Relaxed crystal structures

LiTi2IrSn2 (I-42d), relaxed in r2SCAN:
{"group": "I-42d", "cell": {"a": 6.147, "c": 12.2}, "sites": [["Li", "4a", 0, 0, 0], ["Ir", "4b", 0, 0, 0.5], ["Sn", "8d", 0.229, 0.25, 0.125], ["Ti", "8d", 0.7265, 0.25, 0.125]]}

LiSc2AuSn2 (I-42d), relaxed in r2SCAN:
{"group": "I-42d", "cell": {"a": 6.412, "c": 12.761}, "sites": [["Li", "4a", 0, 0, 0], ["Au", "4b", 0, 0, 0.5], ["Sn", "8d", 0.233, 0.25, 0.125], ["Sc", "8d", 0.7466, 0.25, 0.125]]}

MgOsSn4 (I4/mcm), relaxed in r2SCAN:
{"group": "I4/mcm", "cell": {"a": 6.776, "c": 11.296}, "sites": [["Os", "4a", 0, 0, 0.25], ["Mg", "4c", 0, 0, 0], ["Sn", "16l", 0.1536, 0.6536, 0.1392]]}

ScReSn4 (I4/mcm), relaxed in r2SCAN:
{"group": "I4/mcm", "cell": {"a": 6.808, "c": 11.499}, "sites": [["Re", "4a", 0, 0, 0.25], ["Sc", "4c", 0, 0, 0], ["Sn", "16l", 0.1535, 0.6535, 0.1408]]}

ScMo2Sn6 (C222), relaxed in r2SCAN:
{"group": "C222", "cell": {"a": 5.363, "b": 9.323, "c": 7.415}, "sites": [["Sc", "2b", 0, 0.5, 0], ["Mo", "4k", 0.25, 0.25, 0.33], ["Sn", "4g", 0, 0.1627, 0], ["Sn", "8l", 0.247, 0.589, 0.3391]]}

TiMoSn4 (I4/mcm), relaxed in r2SCAN:
{"group": "I4/mcm", "cell": {"a": 6.825, "c": 11.162}, "sites": [["Mo", "4a", 0, 0, 0.25], ["Ti", "4c", 0, 0, 0], ["Sn", "16l", 0.1547, 0.6547, 0.1349]]}

HfMoSn4 (I4/mcm), relaxed in r2SCAN:
{"group": "I4/mcm", "cell": {"a": 6.902, "c": 11.415}, "sites": [["Mo", "4a", 0, 0, 0.25], ["Hf", "4c", 0, 0, 0], ["Sn", "16l", 0.1524, 0.6524, 0.1381]]}

HfMoSn4 (F222), relaxed in r2SCAN:
{"group": "F222", "cell": {"a": 5.707, "b": 9.913, "c": 19.148}, "sites": [["Mo", "8g", 0, 0, 0.1276], ["Hf", "8h", 0.25, 0.25, 0.6244], ["Sn", "8f", 0, 0.1642, 0], ["Sn", "8i", 0.25, 0.5763, 0.25], ["Sn", "8g", 0, 0, 0.4175], ["Sn", "8h", 0.25, 0.25, 0.3311]]}

HfMoSn4 (P4/nbm), relaxed in r2SCAN:
{"group": "P4/nbm", "origin": 1, "cell": {"a": 6.946, "c": 5.603}, "sites": [["Mo", "2a", 0, 0, 0], ["Hf", "2b", 0, 0, 0.5], ["Sn", "8m", 0.1578, 0.6578, 0.2233]]}
